Relaxed surfaces of WMoCo2B2 (Pmn21)

Miller indices refer to the conventional cell with roughly a = 3.2 Å, b = 5.7 Å, c = 6.6 Å. A slab's termination, or an adsorbate's site, needn't be the most stable one. Unless it was free, the lattice is the bulk crystal's, which may come from another functional.

A (120) slab (20 B, 20 Co, 10 Mo and 10 W atoms), relaxed in r2SCAN:
60
Lattice="6.5689 0 0 0 8.6122 0 0 0 24.548" pbc="T T F"
B 0.816 1.751 7.491
B 2.456 6.086 7.478
Mo 2.101 3.843 7.699
W 1.191 8.121 7.741
Co 2.838 1.418 7.978
Co 0.423 5.72 7.966
Co 6.206 3.376 8.077
Co 3.643 7.682 8.081
Mo 5.425 0.957 8.436
B 4.178 2.955 8.41
B 5.669 7.256 8.399
W 4.419 5.267 8.455
B 0.824 4.235 9.528
B 2.483 8.552 9.535
W 1.142 1.907 9.764
Mo 2.143 6.2 9.764
Co 2.909 3.735 10.044
Co 0.376 8.046 10.041
Co 3.665 1.454 10.224
Co 6.188 5.759 10.211
Mo 5.412 3.319 10.532
W 4.447 7.622 10.536
B 5.743 0.98 10.749
B 4.115 5.29 10.75
B 2.473 2.354 11.657
B 0.819 6.654 11.659
Mo 2.141 0.02 11.858
W 1.148 4.325 11.856
Co 0.377 1.868 12.208
Co 2.904 6.173 12.21
Co 3.662 3.886 12.34
Co 6.189 8.192 12.338
W 4.433 1.428 12.692
Mo 5.426 5.734 12.689
B 5.757 3.4 12.891
B 4.103 7.712 12.889
B 0.83 0.464 13.798
B 2.458 4.774 13.799
Mo 2.127 2.435 14.016
W 1.163 6.743 14.012
Co 0.381 4.3 14.324
Co 2.903 8.607 14.337
Co 6.193 2.019 14.504
Co 3.66 6.32 14.507
W 4.426 3.847 14.784
Mo 5.427 8.165 14.784
B 4.108 1.519 15.02
B 5.767 5.814 15.013
W 1.135 0.486 16.093
B 0.894 2.799 16.138
Mo 2.14 4.797 16.112
B 2.385 7.109 16.149
Co 2.921 2.378 16.471
Co 0.358 6.684 16.467
Co 3.707 0.034 16.582
Co 6.122 4.336 16.57
Mo 5.386 1.911 16.849
W 4.476 6.245 16.807
B 4.101 4.003 17.057
B 5.741 8.28 17.07

A (112) slab (20 B, 20 Co, 10 Mo and 10 W atoms), relaxed in r2SCAN with the first 18 atoms held:
60
Lattice="6.5516 0 0 3.1795 8.6431 0 0 0 24.4605" pbc="T T F"
B 3.171 5.656 10.586
B 7.234 7.821 10.585
Co 1.949 3.985 10.687
Co 6.288 4.172 11.639
B 0.996 0.344 11.744
B 5.074 2.504 11.749
Mo 2.793 1.889 11.964
Mo 7.925 6.113 12.078
Co 3.808 7.002 12.212
Co 6.02 7.972 12.249
W 5.273 0.222 12.385
W 3.856 4.445 12.501
B 1.581 3.83 12.721
B 5.645 5.996 12.719
Co 6.911 2.16 12.821
Co 4.699 2.347 13.774
B 3.484 0.679 13.883
B 9.138 7.162 13.878
B 8.144 6.135 7.547
Co 9.358 7.872 7.519
B 4.15 4.01 7.626
Mo 5.988 5.512 7.834
Mo 1.282 1.098 7.936
Co 3.739 2.093 7.947
Co 5.963 3.057 8.019
W 1.862 3.894 8.185
B 5.549 1.07 8.256
W 7.049 8.08 8.298
Co 3.502 5.801 8.386
B 4.789 7.498 8.386
B 2.597 2.145 9.608
Co 7.892 6.005 9.562
B 6.659 4.333 9.656
Mo 4.364 3.709 9.888
Mo 2.984 7.931 9.941
Co 2.227 0.174 10.076
Co 4.45 1.164 10.081
W 6.858 2.011 10.207
W 5.425 6.262 10.341
Mo 1.224 0.07 14.129
Mo 6.342 4.325 14.253
Co 2.202 5.167 14.387
Co 4.424 6.157 14.383
W 6.853 7.048 14.522
W 2.285 2.626 14.576
B 6.534 2.012 14.805
B 4.046 4.184 14.849
Co 5.303 0.326 14.905
Co 3.14 0.53 16.083
B 5.049 7.475 16.101
B 7.652 5.269 16.214
Mo 2.798 6.894 16.188
Mo 4.787 2.438 16.295
Co 7.244 3.28 16.459
Co 2.913 4.231 16.513
W 5.364 5.224 16.497
W 0.664 0.832 16.595
B 5.062 0.183 16.915
B 2.475 2.313 16.852
Co 6.997 7.091 16.939

A (001) slab (8 B, 8 Co, 4 Mo and 4 W atoms), relaxed in r2SCAN with the first 10 atoms held:
24
Lattice="3.2273 0 0 0 5.7016 0 0 0 27.1167" pbc="T T F"
B 1.614 2.73 11.098
W 0 4.43 11.422
Mo 0 1.579 12.415
B 1.614 5.573 12.743
Co 1.614 3.463 13.178
Co 0 5.091 13.939
B 0 2.971 14.382
W 1.614 1.271 14.707
Mo 1.614 4.123 15.7
B 0 0.129 16.027
Co 0 5.159 7.519
B 0 2.94 7.987
W 1.614 1.334 8.172
Mo 1.614 4.103 9.059
B 0 0.152 9.49
Co 0 2.234 9.945
Co 1.614 0.607 10.628
Co 0 2.243 16.49
Co 1.614 0.62 17.177
B 1.614 2.698 17.645
W 0 4.443 18.046
Mo 0 1.502 18.968
B 1.614 5.606 19.13
Co 1.614 3.449 19.586

A (011) slab (12 B, 12 Co, 6 Mo and 6 W atoms), relaxed in r2SCAN with the first 16 atoms held:
36
Lattice="3.2273 0 0 0 8.6982 0 0 0 26.9269" pbc="T T F"
B 0 2.584 10.865
Co 1.614 7.589 10.945
Co 0 0.533 11.676
B 1.614 5.528 11.755
Co 0 4.308 12.175
Mo 1.614 2.344 12.599
Mo 0 6.894 12.83
B 1.614 8.644 12.836
B 0 3.216 14.103
W 1.614 4.962 14.1
W 0 0.815 14.333
Co 1.614 7.553 14.753
B 0 6.322 15.171
Co 1.614 2.629 15.251
Co 0 4.271 15.982
B 1.614 0.567 16.061
Co 0 5.509 7.448
B 1.614 1.741 7.679
Co 0 0.583 7.904
Mo 1.614 7.25 8.337
Mo 0 3.137 8.459
B 1.614 4.88 8.508
W 1.614 1.207 9.843
B 0 8.165 9.77
W 0 5.795 10.028
Co 1.614 3.824 10.409
Co 0 8.038 16.517
Mo 1.614 6.062 16.905
Mo 0 1.953 17.092
B 1.614 3.68 17.16
W 1.614 0.006 18.456
B 0 6.977 18.452
W 0 4.595 18.578
Co 1.614 2.588 19.049
B 0 1.379 19.237
Co 1.614 6.313 19.506

A (103) slab (24 B, 24 Co, 12 Mo and 12 W atoms), relaxed in r2SCAN with the first 24 atoms held:
72
Lattice="5.7016 0 0 0 11.7 0 0 0 24.6215" pbc="T T F"
W 4.43 1.661 10.994
W 1.271 7.511 10.994
B 5.573 3.738 11.181
B 0.129 9.588 11.181
Co 5.091 5.745 11.265
Co 0.611 11.595 11.265
Co 3.463 3.982 11.541
Co 2.239 9.832 11.541
B 2.73 0.143 11.631
B 2.971 5.993 11.631
Mo 1.579 2.218 11.816
Mo 4.123 8.068 11.816
W 1.271 4.84 12.806
W 4.43 10.69 12.806
B 5.573 1.067 12.993
B 0.129 6.917 12.993
Co 5.091 3.074 13.077
Co 0.611 8.924 13.077
Co 3.463 1.311 13.353
B 2.971 3.323 13.443
Co 2.239 7.161 13.353
B 2.73 9.173 13.443
Mo 4.123 5.398 13.628
Mo 1.579 11.248 13.628
W 1.256 1.143 7.592
B 0.19 3.201 7.622
W 4.445 6.993 7.592
B 5.512 9.051 7.622
Co 0.582 5.256 7.744
Co 5.12 11.106 7.744
Co 2.217 3.504 7.941
Co 3.484 9.353 7.941
B 2.688 5.544 8.029
B 3.014 11.394 8.029
Mo 4.15 1.719 8.203
Mo 1.551 7.569 8.203
W 4.413 4.329 9.066
W 1.289 10.179 9.066
B 0.107 0.573 9.426
B 5.595 6.423 9.426
Co 0.639 2.571 9.502
Co 5.062 8.421 9.502
Co 2.24 0.808 9.758
B 2.742 2.819 9.807
Co 3.462 6.658 9.758
B 2.96 8.669 9.807
Mo 1.586 4.896 10.032
Mo 4.115 10.746 10.032
W 1.265 2.166 14.58
W 4.437 8.016 14.58
B 0.114 4.237 14.807
B 5.588 10.087 14.807
Co 5.091 0.397 14.868
Co 0.611 6.247 14.868
Co 2.208 4.484 15.124
Co 3.494 10.333 15.124
B 2.966 0.637 15.206
B 2.736 6.487 15.206
Mo 4.136 2.722 15.557
Mo 1.565 8.572 15.557
W 4.397 5.338 16.39
W 1.304 11.188 16.39
B 0.167 1.506 16.578
B 5.535 7.356 16.578
Co 0.631 3.558 16.667
Co 5.07 9.408 16.667
Co 2.234 1.794 16.867
Co 3.468 7.644 16.867
B 2.67 3.863 16.996
B 3.032 9.713 16.996
Mo 4.103 0.065 17.062
Mo 1.599 5.915 17.062
